Relaxed structures from a DFT study of these cases, among others:
- the (110) surface of VAl3 (I4/mmm)
- the (112) surface of VAl3 (I4/mmm)
- the (103) surface of VAl3 (I4/mmm)
- the (101) surface of VAl3 (I4/mmm)
- the (211) surface of VAl3 (I4/mmm)
- the (213) surface of VAl3 (I4/mmm)
- the (001) surface of VAl3 (I4/mmm)
- the (100) surface of VAl3 (I4/mmm)

They can include metastable forms and reference structures, such as a clean host or a free molecule. Learned potentials proposed many of the starting structures, and made any amorphous part.

A slab (10 Al and 4 V atoms), relaxed in rev-vdW-DF2 with the first 2 atoms held:
14
Lattice="3.7554 0 0 0 3.7554 0 0 0 26" pbc="T T F"
Al 1.878 0 12.221
Al 0 1.878 12.221
Al 0 0.001 5.725
V 1.877 1.879 6.077
Al 1.877 0.001 8.016
Al 0 1.879 8.016
Al 1.878 1.878 10.102
V 0 0.001 10.154
Al 3.755 0.001 14.338
V 1.877 1.879 14.287
Al 1.876 0.002 16.425
Al 3.754 1.879 16.425
V 3.754 0.002 18.364
Al 1.876 1.88 18.716

A slab (11 Al and 3 V atoms), relaxed in rev-vdW-DF2 with the first 2 atoms held:
14
Lattice="3.7554 0 0 0 3.7554 0 0 0 26" pbc="T T F"
V 0 0 12.221
Al 1.878 1.878 12.221
Al 1.876 0 6.013
Al 3.753 1.878 6.013
Al 3.753 0 8.068
V 1.876 1.878 8.062
Al 1.877 0 10.15
Al 3.755 1.878 10.15
Al 1.874 0 14.29
Al 3.753 1.878 14.29
Al 3.75 0.001 16.37
V 1.872 1.879 16.377
Al 1.872 0.001 18.425
Al 3.749 1.879 18.425

A slab (13 Al and 4 V atoms), relaxed in rev-vdW-DF2 with the first 3 atoms held:
17
Lattice="3.7554 0 0 -1.8777 4.5523 0 0 0 27" pbc="T T F"
Al 1.878 3.059 11.987
Al 1.878 0.396 12.842
Al 0 2.285 13.697
Al 1.878 3.57 6.066
Al 1.878 0.885 6.806
V 0.001 2.707 7.73
Al 0 0.065 8.553
Al 1.878 1.95 9.426
Al 0 3.836 10.273
V 0 1.171 11.134
V 1.878 4.173 14.55
Al 1.878 1.508 15.411
Al 0.001 3.394 16.258
Al 0.001 0.726 17.132
V 1.88 2.637 17.955
Al 0.001 4.46 18.879
Al 0.002 1.776 19.618

A slab (14 Al and 5 V atoms), relaxed in rev-vdW-DF2 with the first 3 atoms held:
19
Lattice="3.7554 0 0 -1.8777 4.5523 0 0 0 29" pbc="T T F"
Al 0 3.834 12.842
V 0 1.17 13.697
Al 1.878 3.059 14.553
Al 1.878 2.502 5.994
V 0 4.176 6.947
Al 0 1.509 7.56
Al 1.878 3.432 8.565
Al 1.878 0.806 9.393
V 0 2.704 10.298
Al 0 0.048 11.118
Al 1.878 1.933 11.984
Al 1.878 0.407 15.41
Al 0 2.292 16.277
V 1.878 4.187 17.097
Al 1.878 1.532 18.001
Al 0 3.459 18.83
Al 0 0.829 19.834
V 1.878 2.714 20.447
Al 0 4.388 21.4

A slab (14 Al and 5 V atoms), relaxed in rev-vdW-DF2 with the first 3 atoms held:
19
Lattice="3.7554 0 0 -1.8777 4.5523 0 0 0 29" pbc="T T F"
Al 0 3.834 12.842
V 0 1.17 13.697
Al 1.878 3.059 14.553
Al 1.878 2.44 5.933
V 0 4.204 6.904
Al 0 1.543 7.597
Al 1.878 3.441 8.55
Al 1.878 0.818 9.405
V 0 2.71 10.287
Al 0 0.05 11.119
Al 1.878 1.937 11.984
Al 1.878 0.404 15.411
Al 0 2.292 16.276
V 1.878 4.184 17.108
Al 1.878 1.523 17.989
Al 0 3.453 18.845
Al 0 0.799 19.798
V 1.878 2.69 20.491
Al 0 4.454 21.462

A slab (12 Al and 5 V atoms), relaxed in rev-vdW-DF2 with the first 3 atoms held:
17
Lattice="3.7554 0 0 -1.8777 4.5523 0 0 0 27" pbc="T T F"
Al 0 3.834 11.987
V 0 1.17 12.842
Al 1.878 3.059 13.697
V 0 4.236 6.211
Al 0 1.583 6.698
Al 1.878 3.393 7.669
Al 1.878 0.812 8.543
V 0 2.704 9.444
Al 0 0.046 10.264
Al 1.878 1.929 11.124
Al 1.878 0.412 14.561
Al 0 2.296 15.42
V 1.878 4.19 16.241
Al 1.878 1.53 17.141
Al 0 3.502 18.015
Al 0 0.759 18.986
V 1.878 2.659 19.474

A slab (12 Al and 5 V atoms), relaxed in rev-vdW-DF2 with the first 3 atoms held:
17
Lattice="3.7554 0 0 -1.8777 4.5523 0 0 0 27" pbc="T T F"
Al 0 3.834 11.987
V 0 1.17 12.842
Al 1.878 3.059 13.697
V 0 4.26 6.126
Al 0 1.59 6.699
Al 1.878 3.402 7.678
Al 1.878 0.826 8.548
V 0 2.705 9.435
Al 0 0.046 10.257
Al 1.878 1.931 11.124
Al 1.878 0.41 14.561
Al 0 2.296 15.428
V 1.878 4.189 16.249
Al 1.878 1.516 17.136
Al 0 3.492 18.006
Al 0 0.752 18.985
V 1.878 2.635 19.559

A slab (15 Al and 4 V atoms), relaxed in rev-vdW-DF2 with the first 3 atoms held:
19
Lattice="3.7554 0 0 -1.8777 4.5523 0 0 0 29" pbc="T T F"
Al 0 0.056 12.842
Al 1.878 1.945 13.697
Al 0 3.834 14.553
Al 0.001 3.111 5.971
Al 0.002 0.468 6.666
Al 1.879 2.358 7.708
V 0.002 4.241 8.59
Al 0.001 1.562 9.371
Al 1.879 3.456 10.265
Al 1.878 0.813 11.121
V 0 2.712 12
V -0.001 1.175 15.393
Al 1.877 3.073 16.272
Al 1.877 0.431 17.128
Al -0.001 2.324 18.021
V 1.877 4.195 18.8
Al 1.877 1.527 19.684
Al -0.001 3.416 20.725
Al -0.001 0.773 21.421

A slab (16 Al and 6 V atoms), relaxed in rev-vdW-DF2 with the first 6 atoms held:
22
Lattice="4.9244 0 0 -2.8639 4.4726 0 0 0 27" pbc="T T F"
Al 0 0 11.311
V -1.432 2.236 11.311
Al 2.462 0 12.639
Al 1.03 2.236 12.639
V 0 0 13.966
Al -1.432 2.236 13.966
Al 2.063 4.468 5.897
V -1.429 2.231 6.174
Al 1.032 2.233 7.209
Al -0.4 4.469 7.209
Al 3.493 2.234 8.682
V -2.863 4.471 8.721
Al 1.031 2.235 9.95
Al -0.401 4.471 9.95
Al 2.463 0.001 15.327
Al 1.031 2.237 15.327
Al 0.001 0.001 16.595
V -1.431 2.238 16.556
Al 2.464 0.002 18.069
Al 1.032 2.238 18.069
V 0.002 0.002 19.103
Al -1.43 2.239 19.38

A slab (16 Al and 6 V atoms, net moment 3.1 μB), relaxed in rev-vdW-DF2 with the first 6 atoms held:
22
Lattice="4.9244 0 0 -2.8639 4.4726 0 0 0 27" pbc="T T F"
Al 0 0 11.311
V -1.432 2.236 11.311
Al 2.462 0 12.639
Al 1.03 2.236 12.639
V 0 0 13.966
Al -1.432 2.236 13.966
Al -2.855 4.459 5.859
V 3.501 2.222 6.139
Al 1.037 2.223 7.226
Al -0.393 4.46 7.226
Al -1.427 2.229 8.677
V -2.859 4.466 8.717
Al 1.034 2.233 9.953
Al -0.4 4.468 9.953
Al 2.463 0.001 15.325
Al 1.031 2.238 15.325
Al 0.001 0.002 16.6
V -1.432 2.238 16.561
Al 2.464 0.004 18.051
Al 1.032 2.24 18.051
V 0.002 0.005 19.138
Al -1.431 2.24 19.419

A slab (17 Al and 5 V atoms), relaxed in rev-vdW-DF2 with the first 6 atoms held:
22
Lattice="4.9244 0 0 -2.8639 4.4726 0 0 0 27" pbc="T T F"
Al 2.462 0 11.311
Al 1.03 2.236 11.311
Al 0 0 12.639
V -1.432 2.236 12.639
Al 2.462 0 13.966
Al 1.03 2.236 13.966
Al 1.027 2.23 6.036
Al -0.405 4.466 6.036
Al 2.058 4.467 7.186
V 3.489 2.23 7.343
Al 1.029 2.232 8.656
Al -0.403 4.469 8.656
Al 3.493 2.234 9.982
V 2.059 4.469 9.994
Al -1.431 2.235 15.295
V -2.863 4.471 15.284
Al 1.032 2.234 16.621
Al -0.399 4.471 16.621
V -1.429 2.233 17.934
Al -2.861 4.47 18.091
Al 1.033 2.234 19.241
Al -0.399 4.47 19.241

A slab (21 Al and 7 V atoms), relaxed in rev-vdW-DF2 with the first 4 atoms held:
28
Lattice="4.9244 0 0 0 5.3109 0 0 0 27" pbc="T T F"
V 3.214 0 12.709
Al 0.752 1.328 12.709
Al 3.214 2.655 12.709
Al 0.752 3.983 12.709
Al 3.856 5.308 5.79
Al 1.369 1.368 5.923
Al 1.369 3.937 5.923
V 3.912 2.652 6.13
Al 2.849 1.317 8.19
Al 0.42 2.653 8.247
Al 2.849 3.989 8.189
V 0.377 5.308 8.232
Al 4.252 1.328 10.463
V 1.794 2.654 10.494
Al 4.252 3.98 10.463
Al 1.8 5.309 10.452
V 4.634 2.655 14.924
Al 2.175 1.329 14.955
Al 2.175 3.981 14.955
Al 4.628 5.31 14.966
Al 3.579 1.318 17.228
Al 1.084 2.654 17.171
Al 3.579 3.99 17.228
V 1.127 5.309 17.186
V 2.516 2.653 19.288
Al 0.135 1.369 19.495
Al 0.135 3.938 19.495
Al 2.572 5.309 19.628

A slab (19 Al and 6 V atoms), relaxed in rev-vdW-DF2 with the first 5 atoms held:
25
Lattice="3.7554 0 0 -1.8777 6.995 0 0 0 27" pbc="T T F"
V 0 4.548 11.566
Al 1.878 0.294 12.123
Al 1.878 3.035 12.679
Al 1.878 5.777 13.236
V 0 1.523 13.793
Al 0 5.251 6.053
Al 1.878 1.027 6.361
V 1.878 3.597 7.176
Al 1.878 6.353 7.664
Al 0 2.045 8.074
Al 0 4.8 8.787
V 1.878 0.563 9.339
Al 1.878 3.295 9.87
Al 1.878 6.045 10.439
Al 0 1.807 10.984
Al 0 4.264 14.374
Al 1.878 0.026 14.919
Al 1.878 2.775 15.49
V 1.878 5.507 16.019
Al 0 1.269 16.572
Al 0.001 4.022 17.284
Al 0 6.711 17.693
V 1.878 2.47 18.184
Al 1.878 5.04 18.997
Al 0.001 0.816 19.306

A slab (17 Al and 6 V atoms), relaxed in rev-vdW-DF2 with the first 5 atoms held:
23
Lattice="3.7554 0 0 -1.8777 6.995 0 0 0 26" pbc="T T F"
V 0 4.548 11.009
Al 1.878 0.294 11.566
Al 1.878 3.035 12.123
Al 1.878 5.777 12.679
V 0 1.523 13.236
Al 1.878 1.044 5.938
V 1.879 3.521 6.714
Al 1.879 6.29 6.959
Al 0.001 2.029 7.607
Al 0.001 4.82 8.126
V 1.878 0.559 8.789
Al 1.878 3.31 9.343
Al 1.878 6.028 9.825
Al 0 1.793 10.444
Al 0 4.278 13.801
Al 1.878 0.044 14.42
Al 1.878 2.761 14.903
V 1.878 5.512 15.456
Al 0.001 1.252 16.118
Al 0.002 4.043 16.637
Al 0.001 6.778 17.286
V 1.88 2.55 17.531
Al 1.879 5.029 18.306

A slab (17 Al and 6 V atoms, net moment 4.3 μB), relaxed in rev-vdW-DF2 with the first 5 atoms held:
23
Lattice="3.7554 0 0 -1.8777 6.995 0 0 0 26" pbc="T T F"
V 0 4.548 11.009
Al 1.878 0.294 11.566
Al 1.878 3.035 12.123
Al 1.878 5.777 12.679
V 0 1.523 13.236
Al 1.878 1.02 5.945
V 1.878 3.557 6.675
Al 1.878 6.317 6.98
Al 0 2.046 7.608
Al 0 4.839 8.148
V 1.878 0.574 8.792
Al 1.878 3.314 9.359
Al 1.878 6.034 9.83
Al 0 1.798 10.443
Al 0 4.273 13.802
Al 1.878 0.037 14.416
Al 1.878 2.757 14.886
V 1.878 5.497 15.454
Al 0 1.232 16.097
Al 0 4.025 16.637
Al 0 6.749 17.266
V 1.878 2.514 17.57
Al 1.878 5.051 18.301

A slab (18 Al and 7 V atoms), relaxed in rev-vdW-DF2 with the first 5 atoms held:
25
Lattice="3.7554 0 0 -1.8777 6.995 0 0 0 27" pbc="T T F"
Al 1.878 6.06 11.566
Al 0 1.806 12.123
V 0 4.548 12.679
Al 1.878 0.294 13.236
Al 1.878 3.035 13.793
V 1.878 6.62 6.178
Al 0 2.311 6.504
Al 0 4.998 6.909
Al 1.878 0.842 7.61
V 1.878 3.598 8.204
Al 1.878 6.338 8.769
Al 0 2.069 9.303
Al 0 4.828 9.859
V 1.878 0.57 10.473
Al 1.878 3.32 10.998
Al 1.878 5.775 14.361
V 0 1.53 14.885
Al 0 4.267 15.499
Al 1.878 0.031 16.055
Al 1.878 2.758 16.59
V 1.878 5.497 17.154
Al 0 1.258 17.748
Al 0 4.097 18.45
Al 0 6.784 18.854
V 1.878 2.474 19.181

A slab (18 Al and 7 V atoms, net moment 5.6 μB), relaxed in rev-vdW-DF2 with the first 5 atoms held:
25
Lattice="3.7554 0 0 -1.8777 6.995 0 0 0 27" pbc="T T F"
Al 1.878 6.06 11.566
Al 0 1.806 12.123
V 0 4.548 12.679
Al 1.878 0.294 13.236
Al 1.878 3.035 13.793
V 1.878 6.702 6.106
Al 0 2.394 6.508
Al 0 5.049 6.969
Al 1.878 0.899 7.627
V 1.878 3.585 8.229
Al 1.878 6.334 8.769
Al 0 2.076 9.315
Al 0 4.826 9.865
V 1.878 0.572 10.466
Al 1.878 3.323 11.001
Al 1.878 5.772 14.357
V 0 1.528 14.893
Al 0 4.268 15.494
Al 1.878 0.025 16.043
Al 1.878 2.761 16.59
V 1.878 5.51 17.129
Al 0 1.2 17.732
Al 0 4.046 18.389
Al 0 6.701 18.85
V 1.878 2.392 19.253

A slab (18 Al and 5 V atoms), relaxed in rev-vdW-DF2 with the first 5 atoms held:
23
Lattice="3.7554 0 0 -1.8777 6.995 0 0 0 26" pbc="T T F"
Al 1.878 6.06 11.009
Al 0 1.806 11.566
V 0 4.548 12.123
Al 1.878 0.294 12.679
Al 1.878 3.035 13.236
Al 0 2.652 6.122
Al 0 5.257 6.568
Al 1.878 0.916 6.949
V 1.878 3.611 7.709
Al 1.878 6.347 8.224
Al 0 2.063 8.755
Al 0 4.832 9.344
V 1.878 0.572 9.881
Al 1.878 3.318 10.447
Al 1.878 5.778 13.798
V 0 1.528 14.365
Al 0 4.263 14.902
Al 1.878 0.038 15.491
Al 1.878 2.748 16.021
V 1.878 5.485 16.536
Al 0.001 1.183 17.297
Al 0 3.838 17.676
Al 0.001 6.443 18.124

A slab (24 Al and 8 V atoms), relaxed in rev-vdW-DF2 with the first 8 atoms held:
32
Lattice="3.7554 0 0 0 8.2941 0 0 0 27" pbc="T T F"
V 0 0 11.633
Al 1.878 2.074 11.633
Al 0 4.147 11.633
Al 1.878 6.221 11.633
Al 1.878 0 13.511
Al 0 2.074 13.511
V 1.878 4.147 13.511
Al 0 6.221 13.511
Al 3.755 2.182 5.906
Al 3.755 6.116 5.907
Al 1.877 0.001 6.011
V 1.877 4.149 6.152
Al 1.877 2.06 7.83
Al 1.877 6.237 7.831
V 3.755 0.002 7.9
Al 0 4.148 7.907
Al 1.877 0.001 9.745
Al 3.755 2.074 9.746
Al 0 6.222 9.746
V 1.878 4.148 9.787
V 0 0.001 15.357
Al 1.878 2.075 15.398
Al 0 4.147 15.399
Al 1.878 6.221 15.398
Al 1.878 0.002 17.237
V 1.878 4.15 17.244
Al 0.001 2.091 17.314
Al 0.001 6.208 17.314
V 0 0.004 18.993
Al 0 4.151 19.133
Al 1.879 1.971 19.236
Al 1.879 6.33 19.238

A slab (25 Al and 8 V atoms), relaxed in rev-vdW-DF2 with the first 7 atoms held:
33
Lattice="4.9244 0 0 -4.2959 7.2153 0 0 0 27" pbc="T T F"
Al 0.855 4.418 11.35
V -0.175 1.85 11.761
Al -0.577 6.498 12.173
Al -1.607 3.93 12.584
Al 2.287 1.362 12.996
V -3.039 6.009 13.407
Al 0.855 3.441 13.819
Al 1.127 1.788 5.998
Al 0.8 6.232 6.396
V -0.162 3.808 6.981
Al 3.682 1.312 7.182
Al -1.642 5.899 7.548
Al 2.28 3.395 7.912
V 1.226 0.706 8.486
Al 0.858 5.379 8.903
Al -0.19 2.81 9.314
Al 3.701 0.238 9.664
V -1.604 4.903 10.145
Al 2.288 2.348 10.487
Al -3.04 6.983 10.932
Al -0.174 0.877 14.236
Al -0.578 5.512 14.682
V -1.61 2.957 15.024
Al 2.306 0.407 15.505
Al 1.901 5.05 15.855
Al 0.852 2.481 16.265
V 0.485 7.154 16.684
Al -0.568 4.466 17.257
Al 3.351 1.96 17.619
Al -1.971 6.549 17.987
V 1.875 4.053 18.189
Al 0.91 1.629 18.773
Al 0.583 6.071 19.171

A slab (23 Al and 8 V atoms), relaxed in rev-vdW-DF2 with the first 7 atoms held:
31
Lattice="4.9244 0 0 -4.2959 7.2153 0 0 0 26" pbc="T T F"
Al 0.855 4.418 10.938
V -0.175 1.85 11.35
Al -0.577 6.498 11.761
Al -1.607 3.93 12.173
Al 2.287 1.362 12.584
V -3.039 6.009 12.996
Al 0.855 3.441 13.407
Al 0.795 6.247 6.051
V -0.193 3.875 6.607
Al 3.75 1.307 6.811
Al -1.672 5.922 7.118
Al 2.249 3.348 7.48
V 1.211 0.723 8.055
Al 0.846 5.376 8.509
Al -0.186 2.817 8.896
Al 3.697 0.244 9.257
V -1.615 4.908 9.731
Al 2.288 2.35 10.069
Al -3.047 6.986 10.521
Al -0.167 0.873 13.824
Al -0.578 5.509 14.276
V -1.599 2.951 14.614
Al 2.309 0.4 15.088
Al 1.896 5.042 15.449
Al 0.864 2.484 15.836
V 0.5 7.137 16.29
Al -0.538 4.511 16.866
Al 3.382 1.937 17.227
Al -2.039 6.552 17.535
V 1.904 3.985 17.739
Al 0.915 1.612 18.294

A slab (23 Al and 8 V atoms, net moment 2.9 μB), relaxed in rev-vdW-DF2 with the first 7 atoms held:
31
Lattice="4.9244 0 0 -4.2959 7.2153 0 0 0 26" pbc="T T F"
Al 0.855 4.418 10.938
V -0.175 1.85 11.35
Al -0.577 6.498 11.761
Al -1.607 3.93 12.173
Al 2.287 1.362 12.584
V -3.039 6.009 12.996
Al 0.855 3.441 13.407
Al 0.802 6.268 6.046
V -0.187 3.866 6.59
Al 3.746 1.3 6.81
Al -1.677 5.925 7.103
Al 2.261 3.345 7.502
V 1.213 0.728 8.054
Al 0.854 5.382 8.51
Al -0.182 2.815 8.898
Al 3.696 0.244 9.257
V -1.612 4.906 9.721
Al 2.289 2.35 10.074
Al -3.046 6.987 10.522
Al -0.168 0.873 13.823
Al -0.579 5.51 14.271
V -1.602 2.953 14.624
Al 2.31 0.4 15.089
Al 1.892 5.044 15.447
Al 0.856 2.478 15.835
V 0.498 7.132 16.291
Al -0.55 4.514 16.844
Al 3.387 1.934 17.242
Al -2.035 6.56 17.535
V 1.898 3.994 17.756
Al 0.909 1.592 18.299

A slab (24 Al and 9 V atoms), relaxed in rev-vdW-DF2 with the first 7 atoms held:
33
Lattice="4.9244 0 0 -4.2959 7.2153 0 0 0 27" pbc="T T F"
Al 2.287 2.339 11.35
Al -3.039 6.986 11.761
Al 0.855 4.418 12.173
V -0.175 1.85 12.584
Al -0.577 6.498 12.996
Al -1.607 3.93 13.407
Al 2.287 1.362 13.819
V -1.681 6.772 6.217
Al 2.321 4.267 6.412
Al 1.18 1.731 6.681
Al 0.81 6.349 7.115
V -0.212 3.801 7.731
Al 3.688 1.278 7.91
Al -1.624 5.867 8.528
Al 2.259 3.282 8.869
V 1.25 0.746 9.327
Al 0.849 5.4 9.682
Al -0.192 2.808 10.115
Al 3.719 0.274 10.489
V -1.608 4.899 10.959
V -3.038 6.017 14.209
Al 0.856 3.427 14.68
Al -0.157 0.893 15.054
Al -0.57 5.517 15.486
V -1.6 2.955 15.841
Al 2.316 0.419 16.299
Al 1.904 5.05 16.641
Al 0.886 2.423 17.259
V 0.49 7.115 17.437
Al -0.532 4.567 18.053
Al 3.393 1.969 18.486
Al -2.042 6.649 18.757
V 1.959 4.145 18.951

A slab (24 Al and 9 V atoms, net moment 6.6 μB), relaxed in rev-vdW-DF2 with the first 7 atoms held:
33
Lattice="4.9244 0 0 -4.2959 7.2153 0 0 0 27" pbc="T T F"
Al 2.287 2.339 11.35
Al -3.039 6.986 11.761
Al 0.855 4.418 12.173
V -0.175 1.85 12.584
Al -0.577 6.498 12.996
Al -1.607 3.93 13.407
Al 2.287 1.362 13.819
V -1.703 6.768 6.166
Al 2.34 4.2 6.422
Al 1.111 1.718 6.634
Al 0.802 6.326 7.142
V -0.195 3.802 7.719
Al 3.677 1.293 7.916
Al -1.62 5.859 8.519
Al 2.254 3.283 8.879
V 1.251 0.738 9.304
Al 0.851 5.399 9.692
Al -0.19 2.807 10.117
Al 3.718 0.27 10.484
V -1.606 4.897 10.964
V -3.04 6.019 14.205
Al 0.857 3.431 14.684
Al -0.16 0.894 15.051
Al -0.572 5.517 15.476
V -1.601 2.963 15.864
Al 2.321 0.418 16.29
Al 1.898 5.057 16.649
Al 0.897 2.408 17.252
V 0.474 7.114 17.45
Al -0.524 4.59 18.026
Al 3.463 1.983 18.534
Al -2.062 6.716 18.747
V 1.982 4.148 19.002

A slab (24 Al and 7 V atoms), relaxed in rev-vdW-DF2 with the first 7 atoms held:
31
Lattice="4.9244 0 0 -4.2959 7.2153 0 0 0 26" pbc="T T F"
Al 2.287 2.339 10.938
Al -3.039 6.986 11.35
Al 0.855 4.418 11.761
V -0.175 1.85 12.173
Al -0.577 6.498 12.584
Al -1.607 3.93 12.996
Al 2.287 1.362 13.407
Al 2.337 4.114 6.052
Al 1.121 1.751 6.405
Al 0.823 6.29 6.767
V -0.208 3.825 7.33
Al 3.662 1.318 7.538
Al -1.613 5.934 7.938
Al 2.266 3.326 8.519
V 1.252 0.739 8.883
Al 0.856 5.419 9.286
Al -0.191 2.82 9.717
Al 3.704 0.259 10.066
V -1.604 4.907 10.543
V -3.042 6.009 13.802
Al 0.87 3.441 14.279
Al -0.159 0.88 14.628
Al -0.578 5.497 15.059
V -1.603 2.962 15.463
Al 2.308 0.374 15.826
Al 1.891 4.982 16.407
Al 0.912 2.381 16.808
V 0.485 7.091 17.015
Al -0.546 4.626 17.578
Al 3.454 1.95 17.941
Al -2.06 6.802 18.293

A slab (28 Al and 9 V atoms), relaxed in rev-vdW-DF2 with the first 7 atoms held:
37
Lattice="4.9244 0 0 -3.4924 8.2743 0 0 0 26" pbc="T T F"
Al 2.184 6.44 11.383
Al -0.278 5.162 11.742
Al 2.184 3.883 12.1
V -0.278 2.605 12.459
Al 2.184 1.326 12.818
Al 4.646 0.048 13.177
Al -1.309 7.044 13.536
Al 0.378 0.739 6.093
Al -0.646 7.847 6.359
Al -0.676 5.3 6.937
V 1.859 6.558 6.869
Al 1.798 3.938 7.206
Al -0.741 2.628 7.734
V 1.801 1.397 8.208
Al 4.272 0.112 8.548
Al -1.645 7.107 8.906
Al 0.784 5.808 9.189
V -1.681 4.542 9.567
Al 0.768 3.275 9.884
Al 3.231 2.01 10.307
Al 0.762 0.739 10.681
V -0.27 7.726 11.056
V 1.145 5.758 13.862
Al -1.319 4.471 14.237
Al 1.137 3.2 14.611
Al 3.599 1.935 15.034
V 1.124 0.669 15.352
Al 0.091 7.676 15.729
Al -2.404 6.377 16.013
Al 0.096 5.098 16.371
V 2.567 3.813 16.709
Al 0.184 2.583 17.186
Al 2.571 1.272 17.712
Al -3.373 8.185 17.98
V -0.984 6.928 18.05
Al 1.52 5.637 18.559
Al -0.936 4.473 18.824

A slab (28 Al and 9 V atoms, net moment 2.8 μB), relaxed in rev-vdW-DF2 with the first 7 atoms held:
37
Lattice="4.9244 0 0 -3.4924 8.2743 0 0 0 26" pbc="T T F"
Al 2.184 6.44 11.383
Al -0.278 5.162 11.742
Al 2.184 3.883 12.1
V -0.278 2.605 12.459
Al 2.184 1.326 12.818
Al 4.646 0.048 13.177
Al -1.309 7.044 13.536
Al 0.373 0.752 6.093
Al -0.643 7.855 6.358
Al -0.676 5.296 6.938
V 1.855 6.557 6.856
Al 1.793 3.929 7.197
Al -0.743 2.636 7.739
V 1.8 1.395 8.205
Al 4.263 0.12 8.551
Al -1.646 7.108 8.909
Al 0.776 5.806 9.195
V -1.685 4.547 9.565
Al 0.767 3.276 9.886
Al 3.229 2.013 10.309
Al 0.761 0.738 10.682
V -0.27 7.727 11.053
V 1.145 5.757 13.865
Al -1.318 4.472 14.236
Al 1.138 3.197 14.61
Al 3.6 1.934 15.032
V 1.128 0.663 15.354
Al 0.099 7.678 15.723
Al -2.403 6.376 16.01
Al 0.105 5.09 16.367
V 2.568 3.815 16.712
Al 0.187 2.576 17.18
Al 2.575 1.282 17.721
Al -3.372 8.189 17.979
V -0.979 6.928 18.062
Al 1.517 5.63 18.561
Al -0.931 4.46 18.824

A slab (26 Al and 9 V atoms), relaxed in rev-vdW-DF2 with the first 7 atoms held:
35
Lattice="4.9244 0 0 -3.4924 8.2743 0 0 0 26" pbc="T T F"
Al 2.184 6.44 11.024
Al -0.278 5.162 11.383
Al 2.184 3.883 11.742
V -0.278 2.605 12.1
Al 2.184 1.326 12.459
Al 4.646 0.048 12.818
Al -1.309 7.044 13.177
Al -0.784 7.905 6.056
V 1.851 6.51 6.503
Al -0.684 5.309 6.629
Al 1.781 3.884 6.866
Al -0.695 2.608 7.349
V 1.846 1.385 7.872
Al 4.312 0.116 8.083
Al -1.653 7.118 8.543
Al 0.783 5.814 8.837
V -1.687 4.553 9.224
Al 0.776 3.279 9.533
Al 3.263 2.008 9.934
Al 0.764 0.73 10.305
V -0.268 7.726 10.69
V 1.143 5.757 13.511
Al -1.321 4.479 13.896
Al 1.105 3.201 14.267
Al 3.591 1.93 14.667
V 1.13 0.657 14.977
Al 0.092 7.669 15.364
Al -2.396 6.366 15.658
Al 0.055 5.094 16.118
V 2.521 3.825 16.329
Al 0.138 2.602 16.852
Al 2.586 1.325 17.335
Al -3.365 8.176 17.571
V -0.976 6.974 17.698
Al 1.659 5.579 18.144

A slab (26 Al and 9 V atoms, net moment 5.2 μB), relaxed in rev-vdW-DF2 with the first 7 atoms held:
35
Lattice="4.9244 0 0 -3.4924 8.2743 0 0 0 26" pbc="T T F"
Al 2.184 6.44 11.024
Al -0.278 5.162 11.383
Al 2.184 3.883 11.742
V -0.278 2.605 12.1
Al 2.184 1.326 12.459
Al 4.646 0.048 12.818
Al -1.309 7.044 13.177
Al -0.77 7.944 6.062
V 1.826 6.521 6.486
Al -0.677 5.302 6.588
Al 1.768 3.862 6.854
Al -0.702 2.595 7.326
V 1.847 1.382 7.874
Al 4.302 0.125 8.13
Al -1.655 7.123 8.542
Al 0.768 5.809 8.843
V -1.689 4.561 9.206
Al 0.773 3.279 9.527
Al 3.259 2.013 9.936
Al 0.768 0.732 10.315
V -0.267 7.728 10.694
V 1.142 5.756 13.507
Al -1.325 4.478 13.886
Al 1.108 3.196 14.265
Al 3.594 1.93 14.673
V 1.132 0.649 14.995
Al 0.108 7.675 15.357
Al -2.394 6.36 15.659
Al 0.065 5.084 16.071
V 2.521 3.827 16.326
Al 0.145 2.614 16.874
Al 2.599 1.347 17.347
Al -3.372 8.182 17.613
V -0.951 6.963 17.714
Al 1.645 5.54 18.139

A slab (27 Al and 10 V atoms), relaxed in rev-vdW-DF2 with the first 7 atoms held:
37
Lattice="4.9244 0 0 -3.4924 8.2743 0 0 0 26" pbc="T T F"
Al 0.752 0.722 11.383
V -0.278 7.718 11.742
Al 2.184 6.44 12.1
Al -0.278 5.162 12.459
Al 2.184 3.883 12.818
V -0.278 2.605 13.177
Al 2.184 1.326 13.536
Al 2.817 2.205 6.238
V 0.384 3.225 6.173
Al 0.37 0.704 6.55
Al -0.684 7.735 7.035
V 1.845 6.533 7.551
Al -0.665 5.202 7.675
Al 1.858 3.969 8.1
Al -0.657 2.644 8.481
V 1.809 1.394 8.866
Al 4.27 0.113 9.194
Al -1.664 7.114 9.591
Al 0.759 5.833 9.922
V -1.699 4.559 10.316
Al 0.764 3.283 10.646
Al 3.229 1.996 11.003
Al 4.632 0.053 13.915
Al -1.321 7.04 14.272
V 1.142 5.764 14.602
Al -1.316 4.489 14.997
Al 1.107 3.209 15.328
Al 3.59 1.936 15.725
V 1.127 0.655 16.052
Al 0.1 7.679 16.437
Al -2.415 6.354 16.817
Al 0.108 5.121 17.244
V 2.522 3.79 17.368
Al 0.126 2.588 17.883
Al 2.564 1.344 18.368
V -0.943 7.098 18.745
Al -3.375 8.117 18.679

A slab (27 Al and 10 V atoms), relaxed in rev-vdW-DF2 with the first 7 atoms held:
37
Lattice="4.9244 0 0 -3.4924 8.2743 0 0 0 26" pbc="T T F"
Al 0.752 0.722 11.383
V -0.278 7.718 11.742
Al 2.184 6.44 12.1
Al -0.278 5.162 12.459
Al 2.184 3.883 12.818
V -0.278 2.605 13.177
Al 2.184 1.326 13.536
V 0.397 3.26 6.132
Al 2.817 2.178 6.23
Al 0.373 0.693 6.519
Al -0.692 7.744 7.012
V 1.83 6.537 7.538
Al -0.663 5.218 7.674
Al 1.866 3.968 8.11
Al -0.661 2.643 8.485
V 1.803 1.392 8.86
Al 4.262 0.119 9.189
Al -1.664 7.119 9.593
Al 0.757 5.832 9.929
V -1.694 4.562 10.313
Al 0.764 3.283 10.645
Al 3.228 1.997 11.003
Al 4.633 0.052 13.915
Al -1.321 7.04 14.274
V 1.137 5.761 14.605
Al -1.314 4.49 14.99
Al 1.107 3.204 15.325
Al 3.597 1.93 15.73
V 1.132 0.657 16.058
Al 0.104 7.68 16.433
Al -2.422 6.355 16.807
Al 0.106 5.105 17.245
V 2.537 3.785 17.381
Al 0.135 2.579 17.906
Al 2.562 1.355 18.399
Al -3.375 8.144 18.688
V -0.955 7.063 18.786
